Relaxed structures from a DFT study of these cases:
- the reaction Zr(HCOO)2* + F* + HCOOH(g) → Zr(HCOO)3* + HF(g) at a top Zr atom (originally bonded to 6 F) on β-ZrF4(100)
- the reaction Zr(HCOO)3* + F* → Zr vacancy + ZrF(HCOO)3(g) at a top Zr atom (originally bonded to 6 F) on β-ZrF4(100)
- the reaction Zr* + 4 F* → Zr vacancy + ZrF4(g) at a top Zr atom (originally bonded to 6 F) on β-ZrF4(100)
- the reaction Zr* + 4 F* + 3 HCOOH(g) → Zr vacancy + ZrF(HCOO)3(g) + 3 HF(g) at a top Zr atom (originally bonded to 6 F) on β-ZrF4(100)
- the etch reaction ZrF4(s) + 3 HCOOH(g) → ZrF(HCOO)3(g) + 3 HF(g) of bulk ZrF4 (C2/c)
- a top Zr atom (originally bonded to 6 F) carrying 2 HCOO (the surface has 2 F fewer) on β-ZrF4(100)
- a top Zr atom (originally bonded to 6 F) carrying 3 HCOO (the surface has 3 F fewer) on β-ZrF4(100)

They can include metastable forms and reference structures, such as a clean host or a free molecule. Learned potentials proposed many of the starting structures, and made any amorphous part.

A slab (3 C, 125 F, 3 H, 6 O and 32 Zr atoms), relaxed in r2SCAN+rVV10 with the first 54 atoms held:
169
Lattice="12.5928 0 0 3.1541 12.1914 0 0 0 32.5" pbc="T T F"
F 8.293 0.229 6.013
F 3.203 1.425 6
F 3.574 6.325 6.014
F 11.076 7.521 6
F 10.513 4.226 6.604
F 6.764 6.041 6.618
F 5.794 10.322 6.604
F 14.638 12.137 6.618
F 1.495 4.386 6.896
F 9.369 10.482 6.896
F 5.878 0.895 7.079
F 13.751 6.991 7.079
F 4.005 3.724 7.285
F 11.879 9.819 7.285
Zr 4.113 1.719 7.613
Zr 2.83 5.574 7.57
Zr 11.987 7.815 7.613
Zr 10.704 11.67 7.57
F 10.845 2.102 8.087
F 6.126 8.197 8.088
F 8.74 5.354 8.188
F 4.021 11.45 8.188
F 11.486 5.972 8.32
F 6.767 12.068 8.32
F 4.787 5.819 8.4
F 12.66 11.915 8.4
Zr 11.532 0.152 8.48
Zr 10.416 4.125 8.471
Zr 6.812 6.248 8.48
Zr 5.697 10.221 8.471
F 7.436 0.999 9.049
F 2.662 2.151 9
F 2.717 7.094 9.049
F 10.536 8.247 9.001
F 0.376 1.393 9.327
F 5.309 2.244 9.284
F 8.855 3.015 9.265
F 12.305 3.808 9.312
F 6.688 4.335 9.289
F 8.249 7.488 9.327
F 13.182 8.34 9.285
F 4.135 9.111 9.265
F 7.586 9.904 9.312
F 14.561 10.431 9.289
F 2.225 4.56 9.396
F 10.1 10.656 9.396
F 10.72 0.757 10.428
Zr 7.088 2.545 10.386
Zr 1.327 2.974 10.4
F 10.132 5.055 10.414
F 6.001 6.853 10.428
Zr 2.369 8.641 10.386
Zr 9.201 9.069 10.4
F 5.413 11.15 10.414
F 6.18 0.976 11.439
F 14.094 7.031 11.42
F 9.69 7.263 11.447
F 3.325 10.152 11.434
F 1.844 1.204 11.462
F 8.632 1.636 11.503
F 3.098 3.371 11.481
F 5.607 3.48 11.538
F 8.023 4.05 11.476
F 13.407 4.65 11.542
F 3.924 7.741 11.494
F 10.957 9.381 11.501
F 8.615 10.753 11.493
F 12.283 2.467 11.561
F 7.57 8.539 11.567
F 13.534 9.566 11.618
F 12.222 0.097 12.327
Zr 4.663 11.479 12.331
Zr 10.605 1.462 12.359
F 10.284 3.48 12.374
Zr 9.381 5.39 12.355
F 7.488 6.181 12.397
Zr 5.895 7.559 12.376
F 5.59 9.586 12.38
F 5.092 5.68 12.781
F 11.386 5.663 12.799
F 6.661 11.79 12.791
F 12.989 11.786 12.755
F 10.55 11.264 12.936
Zr 13.402 6.009 13.136
F 12.45 7.876 13.101
Zr 8.684 12.06 13.142
F 4.622 1.785 13.216
Zr 4.299 3.804 13.16
F 2.705 5.213 13.197
Zr 12.15 9.938 13.21
F 2.588 2.819 13.932
F 2.145 7.444 13.934
F 1.467 0.583 13.997
F 6.944 1.2 13.957
F 9.33 1.815 14.014
F 6.272 3.635 13.996
F 13.099 4.102 14.031
F 9.395 6.779 13.971
F 4.588 7.894 13.975
F 8.413 10.092 13.962
F 3.856 10.364 13.962
F 11.825 1.837 14.052
F 8.666 4.338 14.067
F 7.093 7.972 14.093
F 10.61 8.929 14.154
F 13.935 9.74 14.273
F 11.816 11.013 14.998
F 4.913 0.099 15.099
Zr 0.973 2.302 15.1
Zr 7.793 2.692 15.101
F 4.187 4.418 15.139
F 12.753 6.358 15.121
Zr 3.108 8.818 15.137
Zr 8.865 8.416 15.17
F 3.513 6.839 16.028
F 2.716 1.445 16.098
F 5.97 2.209 16.107
F 12.096 3.246 16.211
F 8.042 6.754 16.211
F 9.676 10.026 16.212
F 8.21 1.049 16.276
F 9.497 3.246 16.261
F 1.89 3.791 16.286
F 10.419 7.454 16.348
F 4.842 9.025 16.259
F 2.857 10.507 16.323
F 0.311 0.806 16.39
F 7.268 4.198 16.508
F 14.226 8.285 16.487
F 7.409 9.116 16.491
F 12.059 9.238 16.661
Zr 4.509 1.089 17.029
Zr 3.323 5.066 17.039
Zr 12.43 7.287 17.01
Zr 11.234 11.204 17.11
F 6.786 11.389 17.123
F 13.314 11.361 17.089
F 5.349 5.658 17.228
F 14.082 5.988 17.391
F 6.218 0.009 17.469
F 4.106 3.166 17.451
F 11.576 5.438 17.537
F 10.875 1.512 17.616
Zr 10.769 3.553 17.84
Zr 7.269 5.737 17.854
Zr 5.977 9.67 17.946
Zr 15.122 11.866 17.955
F 9.186 5.105 18.099
F 4.558 11.177 18.1
F 6.767 7.638 18.4
F 10.803 10.121 18.616
O 8.568 0.294 18.824
F 4.163 1.054 18.889
O 12.607 3.263 18.888
F 3.412 5.264 18.922
F 12.51 7.63 18.863
O 4.31 8.687 18.862
O 15.024 9.932 18.935
C 3.096 8.891 19.148
O 0.469 1.084 19.16
C 0.643 2.3 19.403
F 9.971 3.089 19.508
F 6.876 4.983 19.537
H 2.567 8.059 19.632
F 6.813 10.064 19.583
O 13.8 12.114 19.604
C 9.446 0.321 19.711
H 1.432 2.555 20.122
H 9.164 0.73 20.687

A slab (3 C, 125 F, 3 H, 6 O and 32 Zr atoms), relaxed in r2SCAN+rVV10 with the first 54 atoms held:
169
Lattice="12.5928 0 0 3.1541 12.1914 0 0 0 32.5" pbc="T T F"
F 8.293 0.229 6.013
F 3.203 1.425 6
F 3.574 6.325 6.014
F 11.076 7.521 6
F 10.513 4.226 6.604
F 6.764 6.041 6.618
F 5.794 10.322 6.604
F 14.638 12.137 6.618
F 1.495 4.386 6.896
F 9.369 10.482 6.896
F 5.878 0.895 7.079
F 13.751 6.991 7.079
F 4.005 3.724 7.285
F 11.879 9.819 7.285
Zr 4.113 1.719 7.613
Zr 2.83 5.574 7.57
Zr 11.987 7.815 7.613
Zr 10.704 11.67 7.57
F 10.845 2.102 8.087
F 6.126 8.197 8.088
F 8.74 5.354 8.188
F 4.021 11.45 8.188
F 11.486 5.972 8.32
F 6.767 12.068 8.32
F 4.787 5.819 8.4
F 12.66 11.915 8.4
Zr 11.532 0.152 8.48
Zr 10.416 4.125 8.471
Zr 6.812 6.248 8.48
Zr 5.697 10.221 8.471
F 7.436 0.999 9.049
F 2.662 2.151 9
F 2.717 7.094 9.049
F 10.536 8.247 9.001
F 0.376 1.393 9.327
F 5.309 2.244 9.284
F 8.855 3.015 9.265
F 12.305 3.808 9.312
F 6.688 4.335 9.289
F 8.249 7.488 9.327
F 13.182 8.34 9.285
F 4.135 9.111 9.265
F 7.586 9.904 9.312
F 14.561 10.431 9.289
F 2.225 4.56 9.396
F 10.1 10.656 9.396
F 10.72 0.757 10.428
Zr 7.088 2.545 10.386
Zr 1.327 2.974 10.4
F 10.132 5.055 10.414
F 6.001 6.853 10.428
Zr 2.369 8.641 10.386
Zr 9.201 9.069 10.4
F 5.413 11.15 10.414
F 6.219 0.952 11.442
F 1.841 1.196 11.442
F 14.054 7.072 11.447
F 8.642 1.644 11.511
F 3.089 3.351 11.498
F 5.621 3.482 11.545
F 8.031 4.045 11.473
F 13.393 4.666 11.511
F 9.716 7.286 11.455
F 3.916 7.716 11.482
F 10.986 9.448 11.454
F 3.316 10.126 11.476
F 12.286 2.46 11.564
F 7.576 8.544 11.578
F 13.49 9.579 11.55
F 8.681 10.731 11.554
F 12.216 0.08 12.327
Zr 9.383 5.386 12.346
Zr 4.669 11.488 12.34
Zr 10.613 1.461 12.368
F 10.299 3.484 12.382
F 7.494 6.184 12.358
Zr 5.88 7.558 12.366
F 5.586 9.578 12.361
F 5.107 5.682 12.772
F 11.385 5.688 12.794
F 6.674 11.784 12.769
F 12.96 11.795 12.79
F 4.609 1.783 13.131
F 2.706 5.202 13.129
F 10.568 11.29 13.128
Zr 4.303 3.815 13.17
Zr 13.407 5.984 13.155
F 12.451 7.888 13.22
Zr 12.16 9.907 13.153
Zr 8.684 12.092 13.16
F 13.12 4.026 13.94
F 2.163 7.397 13.941
F 10.416 8.954 13.894
F 1.509 0.66 13.951
F 6.924 1.257 13.992
F 9.34 1.825 14.035
F 9.343 6.721 13.977
F 4.566 7.904 13.969
F 14.104 9.785 14.025
F 3.966 10.425 14.027
F 11.822 1.805 14.056
F 2.682 2.845 14.051
F 6.219 3.607 14.062
F 8.66 4.304 14.057
F 7.079 7.931 14.097
F 8.306 10.185 14.065
F 4.893 0.244 15.11
Zr 0.964 2.321 15.128
Zr 7.835 2.715 15.143
F 4.173 4.61 15.108
F 12.823 6.228 15.128
Zr 8.848 8.419 15.102
Zr 3.064 8.859 15.106
F 11.99 10.551 15.12
F 10.6 7.603 16.042
F 8.271 0.837 16.185
F 2.696 1.482 16.205
F 12.07 3.256 16.172
F 1.885 3.877 16.248
F 3.395 7.022 16.159
F 13.891 8.383 16.242
F 4.822 9.092 16.217
F 0.369 0.726 16.313
F 6.155 2.214 16.316
F 7.236 4.391 16.32
F 9.711 9.973 16.255
F 9.377 3.14 16.446
F 8.255 6.843 16.365
F 7.388 9.14 16.428
F 2.719 10.457 16.353
Zr 3.316 5.136 17.021
Zr 12.369 7.214 17.044
Zr 4.528 1.142 17.053
Zr 11.211 11.17 17.072
F 11.354 5.419 17.183
F 5.32 5.786 17.156
F 6.858 11.424 17.172
F 13.248 11.416 17.266
F 4.144 3.231 17.355
F 14.067 6.042 17.425
F 9.367 12.153 17.447
F 11.034 1.49 17.46
F 11.833 9.221 17.474
Zr 7.241 5.736 17.847
Zr 5.981 9.674 17.897
Zr 10.86 3.527 18.013
F 4.57 11.156 17.954
Zr 15.165 11.923 17.964
F 9.025 4.91 18.222
F 6.77 7.657 18.386
O 12.924 3.146 18.608
F 4.229 1.152 18.918
F 3.427 5.236 18.905
F 12.325 7.209 18.928
O 4.302 8.731 18.856
O 15.069 10.047 19.044
F 11.251 11.374 18.955
O 0.677 1.004 19.118
C 0.987 2.224 19.14
C 3.12 8.983 19.222
O 9.798 2.259 19.432
F 6.624 4.933 19.437
F 11.086 4.481 19.64
F 6.79 10.082 19.551
O 10.781 0.234 19.662
H 1.919 2.488 19.657
H 2.598 8.175 19.753
C 9.914 1.11 19.934
H 9.187 0.841 20.709

A slab (3 C, 125 F, 3 H, 6 O and 32 Zr atoms), relaxed in r2SCAN+rVV10 with the first 54 atoms held:
169
Lattice="12.5928 0 0 3.1541 12.1914 0 0 0 32.5" pbc="T T F"
F 8.293 0.229 6.013
F 3.203 1.425 6
F 3.574 6.325 6.014
F 11.076 7.521 6
F 10.513 4.226 6.604
F 6.764 6.041 6.618
F 5.794 10.322 6.604
F 14.638 12.137 6.618
F 1.495 4.386 6.896
F 9.369 10.482 6.896
F 5.878 0.895 7.079
F 13.751 6.991 7.079
F 4.005 3.724 7.285
F 11.879 9.819 7.285
Zr 4.113 1.719 7.613
Zr 2.83 5.574 7.57
Zr 11.987 7.815 7.613
Zr 10.704 11.67 7.57
F 10.845 2.102 8.087
F 6.126 8.197 8.088
F 8.74 5.354 8.188
F 4.021 11.45 8.188
F 11.486 5.972 8.32
F 6.767 12.068 8.32
F 4.787 5.819 8.4
F 12.66 11.915 8.4
Zr 11.532 0.152 8.48
Zr 10.416 4.125 8.471
Zr 6.812 6.248 8.48
Zr 5.697 10.221 8.471
F 7.436 0.999 9.049
F 2.662 2.151 9
F 2.717 7.094 9.049
F 10.536 8.247 9.001
F 0.376 1.393 9.327
F 5.309 2.244 9.284
F 8.855 3.015 9.265
F 12.305 3.808 9.312
F 6.688 4.335 9.289
F 8.249 7.488 9.327
F 13.182 8.34 9.285
F 4.135 9.111 9.265
F 7.586 9.904 9.312
F 14.561 10.431 9.289
F 2.225 4.56 9.396
F 10.1 10.656 9.396
F 10.72 0.757 10.428
Zr 7.088 2.545 10.386
Zr 1.327 2.974 10.4
F 10.132 5.055 10.414
F 6.001 6.853 10.428
Zr 2.369 8.641 10.386
Zr 9.201 9.069 10.4
F 5.413 11.15 10.414
F 6.21 0.957 11.441
F 1.839 1.202 11.445
F 14.068 7.071 11.45
F 8.641 1.65 11.505
F 3.104 3.352 11.492
F 5.621 3.485 11.543
F 8.034 4.05 11.471
F 13.421 4.647 11.541
F 9.713 7.284 11.455
F 3.931 7.737 11.492
F 10.972 9.433 11.47
F 13.485 9.589 11.539
F 3.312 10.139 11.461
F 8.656 10.736 11.534
F 12.277 2.463 11.561
F 7.578 8.544 11.58
F 12.215 0.09 12.332
Zr 9.394 5.394 12.345
Zr 4.662 11.479 12.326
Zr 10.61 1.465 12.363
F 10.296 3.49 12.404
F 7.504 6.188 12.374
Zr 5.894 7.563 12.384
F 5.593 9.582 12.37
F 5.104 5.684 12.759
F 11.401 5.687 12.778
F 6.667 11.787 12.762
F 12.95 11.808 12.762
F 10.557 11.28 13.083
F 4.627 1.791 13.157
Zr 4.299 3.824 13.153
F 2.707 5.197 13.166
Zr 13.409 6.004 13.199
F 12.469 7.899 13.202
Zr 12.172 9.918 13.158
Zr 8.671 12.066 13.152
F 1.515 0.652 13.939
F 2.208 7.429 13.902
F 6.921 1.235 13.97
F 9.312 1.823 14.02
F 2.689 2.84 14.031
F 6.23 3.642 14.033
F 13.116 4.006 13.961
F 8.626 4.329 14.044
F 9.406 6.724 13.993
F 4.604 7.897 13.991
F 10.482 8.958 13.967
F 14.097 9.827 14.015
F 3.939 10.431 13.999
F 11.81 1.806 14.069
F 7.134 7.918 14.119
F 8.35 10.145 14.059
F 4.874 0.186 15.094
Zr 0.994 2.3 15.084
Zr 7.779 2.719 15.081
F 4.196 4.609 15.121
F 12.857 6.24 15.136
Zr 3.065 8.872 15.115
F 11.967 10.698 15.093
Zr 8.909 8.396 15.153
F 10.705 7.621 16.138
F 13.851 8.415 16.104
F 4.843 9.196 16.15
F 8.241 0.987 16.246
F 2.663 1.475 16.164
F 6.048 2.199 16.194
F 9.475 3.239 16.243
F 12.13 3.244 16.199
F 3.406 7.036 16.196
F 0.329 0.708 16.28
F 1.904 3.851 16.259
F 9.733 9.987 16.272
F 7.276 4.283 16.438
F 8.323 6.748 16.357
F 2.709 10.472 16.366
F 7.43 9.08 16.476
Zr 4.478 1.107 17.037
Zr 3.328 5.134 17.025
Zr 11.208 11.251 17.048
F 6.722 11.445 17.135
F 13.246 11.56 17.149
F 5.379 5.772 17.248
F 11.529 5.375 17.305
Zr 12.458 7.337 17.281
F 10.955 1.543 17.405
F 4.125 3.211 17.352
F 14.043 5.974 17.441
F 9.333 12.155 17.424
F 11.885 9.382 17.504
Zr 10.799 3.537 17.775
Zr 7.308 5.724 17.888
Zr 5.968 9.596 17.932
Zr 15.134 11.933 17.935
F 4.445 11.049 18.157
F 9.193 4.891 18.253
F 7.012 7.608 18.473
O 13.903 8.149 18.748
F 4.586 8.483 18.685
F 4.243 1.141 18.91
O 0.713 1.212 18.91
O 12.558 3.325 18.908
F 3.41 5.159 18.913
F 11.455 7.258 18.899
F 11.337 11.615 18.911
O 14.685 10.231 19.019
C 0.797 2.417 19.215
C 14.548 9.014 19.355
O 9.95 2.588 19.464
F 6.837 4.874 19.504
F 6.881 10.118 19.506
O 10.821 0.508 19.687
H 1.673 2.737 19.794
C 10.033 1.424 19.988
H 2.452 8.719 20.287
H 9.33 1.236 20.807

A slab (3 C, 125 F, 3 H, 6 O and 32 Zr atoms), relaxed in r2SCAN+rVV10 with the first 54 atoms held:
169
Lattice="12.5928 0 0 3.1541 12.1914 0 0 0 32.5" pbc="T T F"
F 8.293 0.229 6.013
F 3.203 1.425 6
F 3.574 6.325 6.014
F 11.076 7.521 6
F 10.513 4.226 6.604
F 6.764 6.041 6.618
F 5.794 10.322 6.604
F 14.638 12.137 6.618
F 1.495 4.386 6.896
F 9.369 10.482 6.896
F 5.878 0.895 7.079
F 13.751 6.991 7.079
F 4.005 3.724 7.285
F 11.879 9.819 7.285
Zr 4.113 1.719 7.613
Zr 2.83 5.574 7.57
Zr 11.987 7.815 7.613
Zr 10.704 11.67 7.57
F 10.845 2.102 8.087
F 6.126 8.197 8.088
F 8.74 5.354 8.188
F 4.021 11.45 8.188
F 11.486 5.972 8.32
F 6.767 12.068 8.32
F 4.787 5.819 8.4
F 12.66 11.915 8.4
Zr 11.532 0.152 8.48
Zr 10.416 4.125 8.471
Zr 6.812 6.248 8.48
Zr 5.697 10.221 8.471
F 7.436 0.999 9.049
F 2.662 2.151 9
F 2.717 7.094 9.049
F 10.536 8.247 9.001
F 0.376 1.393 9.327
F 5.309 2.244 9.284
F 8.855 3.015 9.265
F 12.305 3.808 9.312
F 6.688 4.335 9.289
F 8.249 7.488 9.327
F 13.182 8.34 9.285
F 4.135 9.111 9.265
F 7.586 9.904 9.312
F 14.561 10.431 9.289
F 2.225 4.56 9.396
F 10.1 10.656 9.396
F 10.72 0.757 10.428
Zr 7.088 2.545 10.386
Zr 1.327 2.974 10.4
F 10.132 5.055 10.414
F 6.001 6.853 10.428
Zr 2.369 8.641 10.386
Zr 9.201 9.069 10.4
F 5.413 11.15 10.414
F 6.199 0.949 11.428
F 9.723 7.284 11.445
F 1.833 1.197 11.455
F 8.638 1.644 11.507
F 3.096 3.334 11.495
F 8.028 4.051 11.475
F 13.4 4.648 11.548
F 14.088 7.071 11.471
F 3.926 7.73 11.475
F 10.963 9.443 11.486
F 13.476 9.599 11.524
F 3.309 10.139 11.463
F 8.67 10.742 11.535
F 12.278 2.463 11.555
F 5.621 3.465 11.561
F 7.582 8.544 11.573
F 12.215 0.088 12.341
Zr 9.39 5.397 12.339
Zr 4.666 11.483 12.341
Zr 10.618 1.466 12.367
F 10.292 3.489 12.381
F 7.503 6.192 12.373
Zr 5.881 7.56 12.372
F 5.589 9.579 12.35
F 5.108 5.675 12.754
F 11.391 5.676 12.792
F 6.671 11.781 12.788
F 12.958 11.802 12.787
F 2.709 5.203 13.1
Zr 12.184 9.903 13.147
F 10.564 11.269 13.143
Zr 8.686 12.083 13.145
F 4.605 1.786 13.178
Zr 4.283 3.821 13.169
Zr 13.405 5.987 13.195
F 12.475 7.88 13.153
F 6.941 1.296 13.898
F 1.501 0.642 13.981
F 9.347 1.844 14.022
F 13.135 4.073 14.046
F 9.39 6.753 13.964
F 4.552 7.888 13.953
F 10.534 8.927 14.023
F 14.106 9.747 14.008
F 8.354 10.133 14.017
F 3.949 10.415 13.991
F 11.841 1.838 14.054
F 2.665 2.858 14.072
F 6.206 3.657 14.069
F 8.65 4.336 14.056
F 2.151 7.338 14.05
F 7.083 7.961 14.086
F 4.972 0.175 15.109
Zr 7.799 2.73 15.08
F 4.144 4.653 15.109
Zr 8.86 8.416 15.12
F 12.021 10.643 15.106
Zr 0.975 2.281 15.174
F 12.692 6.301 15.155
Zr 3.102 8.871 15.154
F 8.259 0.895 16.129
F 4.91 9.167 16.123
F 2.705 1.453 16.192
F 6.127 2.172 16.225
F 12.063 3.196 16.233
F 8.116 6.77 16.196
F 3.459 7.067 16.232
F 13.866 8.427 16.218
F 9.765 10.022 16.215
F 1.869 3.845 16.347
F 10.514 7.565 16.259
F 2.764 10.492 16.318
F 0.294 0.779 16.406
F 9.417 3.15 16.356
F 7.257 4.302 16.4
F 7.472 9.139 16.477
Zr 3.327 5.139 17.043
Zr 11.273 11.228 16.992
Zr 4.541 1.114 17.056
Zr 12.405 7.289 17.095
F 13.295 11.524 17.062
F 6.844 11.459 17.169
F 4.17 3.22 17.303
F 5.342 5.773 17.267
F 11.559 5.398 17.404
F 14.098 6.103 17.412
F 11.838 9.32 17.51
F 9.442 12.148 17.475
F 10.907 1.514 17.741
Zr 10.76 3.541 17.899
Zr 7.294 5.746 17.85
Zr 6.004 9.62 17.938
F 4.526 11.074 17.982
F 9.212 5.138 18.092
Zr 15.128 11.821 18.091
F 7.054 7.634 18.455
F 4.632 8.507 18.698
O 14.519 9.774 18.671
F 4.359 1.185 18.929
F 3.366 5.103 18.928
O 12.553 3.313 18.966
F 12.327 7.302 18.983
O 11.521 11.701 18.983
O 0.558 1.152 19.128
C 0.701 2.365 19.371
F 6.861 4.817 19.433
F 9.834 3.1 19.505
F 6.925 10.127 19.51
O 10.448 0.01 19.673
C 2.56 9.822 19.774
C 12.38 12.135 19.828
H 1.561 2.66 19.985
O 3.15 10.885 20.078
H 2.576 8.95 20.435
H 8.807 0.282 20.783

A slab (3 C, 125 F, 3 H, 6 O and 32 Zr atoms), relaxed in r2SCAN+rVV10 with the first 54 atoms held:
169
Lattice="12.5928 0 0 3.1541 12.1914 0 0 0 32.5" pbc="T T F"
F 8.293 0.229 6.013
F 3.203 1.425 6
F 3.574 6.325 6.014
F 11.076 7.521 6
F 10.513 4.226 6.604
F 6.764 6.041 6.618
F 5.794 10.322 6.604
F 14.638 12.137 6.618
F 1.495 4.386 6.896
F 9.369 10.482 6.896
F 5.878 0.895 7.079
F 13.751 6.991 7.079
F 4.005 3.724 7.285
F 11.879 9.819 7.285
Zr 4.113 1.719 7.613
Zr 2.83 5.574 7.57
Zr 11.987 7.815 7.613
Zr 10.704 11.67 7.57
F 10.845 2.102 8.087
F 6.126 8.197 8.088
F 8.74 5.354 8.188
F 4.021 11.45 8.188
F 11.486 5.972 8.32
F 6.767 12.068 8.32
F 4.787 5.819 8.4
F 12.66 11.915 8.4
Zr 11.532 0.152 8.48
Zr 10.416 4.125 8.471
Zr 6.812 6.248 8.48
Zr 5.697 10.221 8.471
F 7.436 0.999 9.049
F 2.662 2.151 9
F 2.717 7.094 9.049
F 10.536 8.247 9.001
F 0.376 1.393 9.327
F 5.309 2.244 9.284
F 8.855 3.015 9.265
F 12.305 3.808 9.312
F 6.688 4.335 9.289
F 8.249 7.488 9.327
F 13.182 8.34 9.285
F 4.135 9.111 9.265
F 7.586 9.904 9.312
F 14.561 10.431 9.289
F 2.225 4.56 9.396
F 10.1 10.656 9.396
F 10.72 0.757 10.428
Zr 7.088 2.545 10.386
Zr 1.327 2.974 10.4
F 10.132 5.055 10.414
F 6.001 6.853 10.428
Zr 2.369 8.641 10.386
Zr 9.201 9.069 10.4
F 5.413 11.15 10.414
F 9.712 7.285 11.434
F 6.204 0.965 11.459
F 1.837 1.197 11.462
F 8.639 1.639 11.498
F 3.103 3.339 11.479
F 5.618 3.474 11.549
F 8.024 4.053 11.471
F 13.4 4.651 11.541
F 14.1 7.065 11.475
F 3.926 7.738 11.48
F 10.972 9.425 11.482
F 13.491 9.589 11.546
F 3.31 10.146 11.455
F 8.671 10.741 11.543
F 12.284 2.463 11.563
F 7.567 8.55 11.556
F 12.22 0.094 12.346
Zr 9.384 5.395 12.341
Zr 4.667 11.484 12.342
Zr 10.611 1.466 12.373
F 10.291 3.485 12.373
F 7.496 6.196 12.376
Zr 5.887 7.563 12.368
F 5.581 9.585 12.369
F 5.105 5.681 12.758
F 11.39 5.671 12.776
F 6.675 11.788 12.795
F 12.978 11.785 12.79
F 2.704 5.198 13.109
F 12.472 7.875 13.137
Zr 12.166 9.903 13.147
F 10.575 11.276 13.087
F 4.623 1.788 13.205
Zr 4.297 3.816 13.157
Zr 13.394 5.981 13.181
Zr 8.693 12.081 13.173
F 9.397 6.781 13.932
F 1.491 0.611 14.002
F 6.929 1.241 14.012
F 9.319 1.826 14.001
F 2.633 2.828 13.988
F 13.12 4.081 14.039
F 8.665 4.347 14.045
F 4.54 7.88 13.958
F 8.382 10.145 14.035
F 3.903 10.394 13.985
F 11.84 1.846 14.066
F 6.24 3.643 14.05
F 2.134 7.315 14.082
F 7.073 8.01 14.059
F 10.553 8.939 14.062
F 14.063 9.722 14.075
F 4.927 0.159 15.145
Zr 1 2.305 15.144
Zr 7.817 2.763 15.134
F 4.155 4.566 15.09
F 12.642 6.313 15.14
Zr 3.095 8.836 15.132
F 11.975 10.723 15.093
Zr 8.843 8.398 15.151
F 8.031 6.744 16.073
F 4.896 9.203 16.121
F 8.284 0.929 16.232
F 2.71 1.424 16.174
F 9.562 3.128 16.233
F 12.126 3.221 16.25
F 3.524 7.071 16.25
F 9.761 10.018 16.237
F 6.099 2.195 16.256
F 1.938 3.822 16.278
F 10.491 7.535 16.255
F 13.915 8.413 16.303
F 0.296 0.779 16.399
F 2.808 10.463 16.356
F 7.381 4.276 16.45
F 7.482 9.155 16.515
Zr 11.252 11.22 16.993
Zr 4.538 1.113 17.069
Zr 3.399 5.12 17.053
Zr 12.392 7.249 17.083
F 13.31 11.392 17.052
F 5.382 5.554 17.208
F 6.823 11.42 17.217
F 14.098 6.045 17.284
F 4.111 3.16 17.405
F 11.5 5.416 17.53
F 11.833 9.295 17.49
F 9.439 12.141 17.498
F 10.837 1.447 17.641
Zr 10.793 3.481 17.898
Zr 7.421 5.864 17.941
Zr 5.93 9.653 17.908
Zr 15.113 11.86 17.968
F 6.314 7.645 18.135
F 4.518 11.195 18.103
F 9.137 4.667 18.19
F 8.718 7.114 18.627
O 12.733 3.236 18.828
O 4.172 8.721 18.795
F 4.343 1.092 18.946
F 3.331 5.217 18.937
O 14.901 9.969 18.948
F 12.613 7.362 18.959
O 11.589 11.699 18.982
C 2.985 8.92 19.136
O 0.388 1.047 19.231
C 0.668 2.261 19.415
F 6.755 5.037 19.51
F 10.261 2.935 19.648
H 2.468 8.095 19.645
F 6.741 9.976 19.58
O 13.705 12.079 19.649
C 12.483 12.002 19.842
H 1.46 2.479 20.142
H 8.952 0.029 20.848

A molecule (3 C, 1 F, 3 H, 6 O and 1 Zr atoms), relaxed in r2SCAN+rVV10:
14
pbc="F F F"
Zr 0.175 -0.318 -0.414
F 1.061 -1.44 -1.657
O -0.437 -2.01 0.926
C -1.598 -1.958 0.439
O -1.872 -1.079 -0.438
H -2.373 -2.663 0.764
O 1.751 -0.215 1.103
C 1.042 0.537 1.835
O -0.116 0.88 1.461
H 1.439 0.889 2.795
O 1.257 1.535 -1.074
C 0.237 1.882 -1.725
O -0.805 1.154 -1.695
H 0.239 2.805 -2.319

A molecule (3 C, 1 F, 3 H, 6 O and 1 Zr atoms), relaxed in r2SCAN+rVV10:
14
pbc="F F F"
Zr -0.346 -0.198 -0.487
F -1.388 -0.799 -1.953
O -1.927 -0.931 0.814
C -1.795 0.052 1.61
O -0.948 0.946 1.359
H -2.426 0.112 2.505
O -0.465 1.797 -1.343
C 0.727 2.073 -0.995
O 1.419 1.206 -0.403
H 1.14 3.063 -1.22
O 1.213 -1.559 -1.153
C 1.535 -1.856 0.043
O 0.904 -1.345 1.002
H 2.356 -2.561 0.222
